Relaxed surfaces of TiO2 (I41/amd)

Miller indices refer to the conventional cell with roughly a = 3.8 Å, c = 9.6 Å. A slab's termination, or an adsorbate's site, needn't be the most stable one. Unless it was free, the lattice is the bulk crystal's, which may come from another functional.

A (100) slab with H2O added as an adsorbate (2 H, 33 O and 16 Ti atoms), relaxed in r2SCAN+U with the first 12 atoms held:
51
Lattice="7.5678 0 0 0 9.6102 0 0 0 20.3759" pbc="T T F"
O 1.884 0.39 5.977
O 5.668 0.391 5.978
O 3.778 2.017 5.976
O 7.561 2.018 5.976
O 1.883 4.215 6.054
O 5.667 4.216 6.054
O 3.777 7.803 6.056
O 7.561 7.803 6.056
Ti 1.886 2.412 6.303
Ti 5.67 2.411 6.303
Ti 3.776 9.607 6.305
Ti 7.56 9.606 6.305
Ti 5.666 4.806 7.787
O 5.667 6.777 7.832
Ti 3.774 7.196 7.781
Ti 7.563 7.196 7.78
Ti 1.88 4.784 7.861
O 3.768 5.209 7.886
O 7.565 5.21 7.874
O 1.884 6.774 7.875
O 1.891 2.723 8.067
O 5.669 2.747 8.066
O 3.781 9.271 8.06
O 7.555 9.269 8.06
O 5.678 4.465 9.806
O 3.803 7.572 9.783
O 7.539 7.567 9.782
O 1.855 4.353 9.933
O 1.884 0.415 9.976
O 5.669 0.449 10.022
O 0.004 2.01 10.032
O 3.765 2.01 10.027
Ti 1.882 2.495 10.006
Ti 0.012 0.029 10.068
Ti 3.759 0.032 10.062
Ti 5.671 2.411 10.09
Ti 3.791 7.231 11.531
Ti 7.557 7.22 11.529
Ti 5.678 4.819 11.562
O 5.666 3.014 11.827
O 1.891 6.831 11.84
O 0.023 9.022 11.801
O 3.75 9.033 11.8
O 1.909 2.855 11.932
O 3.805 5.22 11.898
O 7.537 5.214 11.917
O 5.672 6.856 11.863
Ti 1.905 4.874 12.024
H 2.167 2.288 12.665
O 1.9 4.715 13.846
H 1.114 4.406 14.304

A (100) slab with H2O added as an adsorbate (2 H, 33 O and 16 Ti atoms), relaxed in r2SCAN+U with the first 12 atoms held:
51
Lattice="7.5678 0 0 0 9.6102 0 0 0 20.3759" pbc="T T F"
O 1.884 0.39 5.977
O 5.668 0.391 5.978
O 3.778 2.017 5.976
O 7.561 2.018 5.976
O 1.883 4.215 6.054
O 5.667 4.216 6.054
O 3.777 7.803 6.056
O 7.561 7.803 6.056
Ti 1.886 2.412 6.303
Ti 5.67 2.411 6.303
Ti 3.776 9.607 6.305
Ti 7.56 9.606 6.305
Ti 1.882 4.796 7.809
Ti 5.667 4.81 7.784
O 5.668 6.786 7.845
Ti 3.774 7.201 7.783
Ti 7.564 7.2 7.783
O 3.773 5.217 7.868
O 7.562 5.22 7.858
O 1.885 6.787 7.861
O 5.672 2.747 8.064
O 1.888 2.755 8.063
O 3.778 9.265 8.064
O 7.559 9.266 8.065
O 5.679 4.455 9.801
O 3.786 7.557 9.8
O 7.55 7.553 9.798
O 1.865 4.445 9.858
O 1.886 0.412 10.007
O 5.67 0.417 10.024
O 3.781 1.983 10.01
O 7.562 1.982 10.022
Ti 3.772 0.005 10.079
Ti 7.566 0.005 10.079
Ti 1.889 2.412 10.085
Ti 5.672 2.394 10.082
Ti 5.664 4.802 11.554
Ti 3.773 7.209 11.554
Ti 7.562 7.209 11.552
Ti 1.888 4.781 11.665
O 1.906 2.937 11.825
O 5.666 2.996 11.82
O 0.001 9.008 11.816
O 3.767 9.011 11.815
O 3.787 5.187 11.884
O 7.541 5.191 11.936
O 1.882 6.812 11.864
O 5.666 6.822 11.886
O 1.84 4.557 13.944
H 2.131 3.636 13.999
H 0.896 4.527 14.136

A (100) slab with H2O added as an adsorbate (2 H, 33 O and 16 Ti atoms), relaxed in r2SCAN+U with the first 12 atoms held:
51
Lattice="7.5678 0 0 0 9.6102 0 0 0 20.3759" pbc="T T F"
O 1.884 0.39 5.977
O 5.668 0.391 5.978
O 3.778 2.017 5.976
O 7.561 2.018 5.976
O 1.883 4.215 6.054
O 5.667 4.216 6.054
O 3.777 7.803 6.056
O 7.561 7.803 6.056
Ti 1.886 2.412 6.303
Ti 5.67 2.411 6.303
Ti 3.776 9.607 6.305
Ti 7.56 9.606 6.305
Ti 5.666 4.804 7.79
O 5.668 6.776 7.83
Ti 3.775 7.195 7.78
Ti 7.563 7.195 7.78
Ti 1.881 4.785 7.862
O 3.769 5.207 7.888
O 7.565 5.209 7.876
O 1.885 6.771 7.872
O 1.899 2.722 8.065
O 5.671 2.746 8.065
O 3.782 9.268 8.06
O 7.557 9.269 8.06
O 5.679 4.458 9.807
O 3.804 7.566 9.782
O 7.543 7.563 9.781
O 1.858 4.35 9.931
O 1.889 0.407 9.98
O 5.673 0.44 10.024
O 0.009 2.003 10.026
O 3.77 2.004 10.029
Ti 1.891 2.49 10.001
Ti 0.014 0.022 10.072
Ti 3.76 0.024 10.067
Ti 5.678 2.404 10.09
Ti 3.795 7.22 11.53
Ti 7.562 7.212 11.53
Ti 5.678 4.809 11.565
O 5.67 3.002 11.827
O 1.894 6.82 11.842
O 0.026 9.012 11.804
O 3.753 9.022 11.803
O 1.912 2.842 11.931
O 3.808 5.21 11.897
O 7.541 5.204 11.917
O 5.676 6.847 11.86
Ti 1.905 4.863 12.028
H 2.247 2.275 12.631
O 1.908 4.711 13.848
H 1.155 4.336 14.312

A (100) slab with NH3 added as an adsorbate (3 H, 1 N, 32 O and 16 Ti atoms), relaxed in r2SCAN+U with the first 12 atoms held:
52
Lattice="7.5678 0 0 0 9.6102 0 0 0 20.3759" pbc="T T F"
O 1.884 0.39 5.977
O 5.668 0.391 5.978
O 3.778 2.017 5.976
O 7.561 2.018 5.976
O 1.883 4.215 6.054
O 5.667 4.216 6.054
O 3.777 7.803 6.056
O 7.561 7.803 6.056
Ti 1.886 2.412 6.303
Ti 5.67 2.411 6.303
Ti 3.776 9.607 6.305
Ti 7.56 9.606 6.305
Ti 1.883 4.79 7.817
Ti 5.667 4.81 7.783
O 5.669 6.785 7.846
Ti 3.773 7.198 7.781
Ti 7.566 7.198 7.781
O 3.774 5.217 7.863
O 7.562 5.217 7.863
O 1.885 6.785 7.859
O 5.67 2.746 8.064
O 1.886 2.752 8.063
O 3.779 9.265 8.064
O 7.556 9.265 8.064
O 5.668 4.455 9.799
O 3.779 7.553 9.795
O 7.561 7.553 9.795
O 1.884 4.436 9.865
O 1.884 0.411 10.004
O 5.669 0.419 10.024
O 3.779 1.984 10.02
O 7.56 1.984 10.022
Ti 0 0.009 10.078
Ti 3.767 0.009 10.077
Ti 1.886 2.427 10.089
Ti 5.67 2.394 10.083
Ti 5.667 4.806 11.549
Ti 0 7.207 11.544
Ti 3.774 7.207 11.544
Ti 1.883 4.766 11.702
O 1.888 2.927 11.835
O 5.669 3.002 11.825
O 0.001 9.008 11.815
O 3.768 9.008 11.815
O 3.793 5.193 11.912
O 7.543 5.192 11.911
O 1.885 6.815 11.897
O 5.669 6.827 11.886
N 1.891 4.539 13.978
H 1.073 3.993 14.219
H 2.706 3.978 14.198
H 1.906 5.377 14.546

A (100) slab (32 O and 16 Ti atoms), relaxed in r2SCAN+U with the first 12 atoms held:
48
Lattice="7.5678 0 0 0 9.6102 0 0 0 20.3759" pbc="T T F"
O 1.884 0.39 5.977
O 5.668 0.391 5.978
O 3.778 2.017 5.976
O 7.561 2.018 5.976
O 1.883 4.215 6.054
O 5.667 4.216 6.054
O 3.777 7.803 6.056
O 7.561 7.803 6.056
Ti 1.886 2.412 6.303
Ti 5.67 2.411 6.303
Ti 3.776 9.607 6.305
Ti 7.56 9.606 6.305
Ti 1.883 4.811 7.786
Ti 5.667 4.81 7.785
Ti 3.778 7.207 7.787
Ti 7.561 7.207 7.787
O 3.776 5.225 7.854
O 7.56 5.225 7.854
O 1.885 6.793 7.857
O 5.669 6.792 7.855
O 1.886 2.753 8.064
O 5.67 2.753 8.064
O 3.776 9.265 8.065
O 7.559 9.265 8.065
O 1.883 4.459 9.81
O 5.667 4.46 9.811
O 3.779 7.558 9.81
O 7.561 7.558 9.81
O 1.884 0.419 10.019
O 5.668 0.42 10.02
O 3.777 1.987 10.018
O 7.561 1.987 10.018
Ti 3.776 0.005 10.088
Ti 7.559 0.005 10.088
Ti 1.886 2.401 10.086
Ti 5.67 2.402 10.086
Ti 1.883 4.8 11.57
Ti 5.667 4.8 11.571
Ti 3.778 7.215 11.57
Ti 7.562 7.215 11.57
O 1.886 2.996 11.818
O 5.67 2.996 11.819
O 3.776 9.019 11.82
O 7.56 9.019 11.82
O 3.776 5.194 11.899
O 7.561 5.194 11.899
O 1.885 6.822 11.895
O 5.669 6.821 11.896
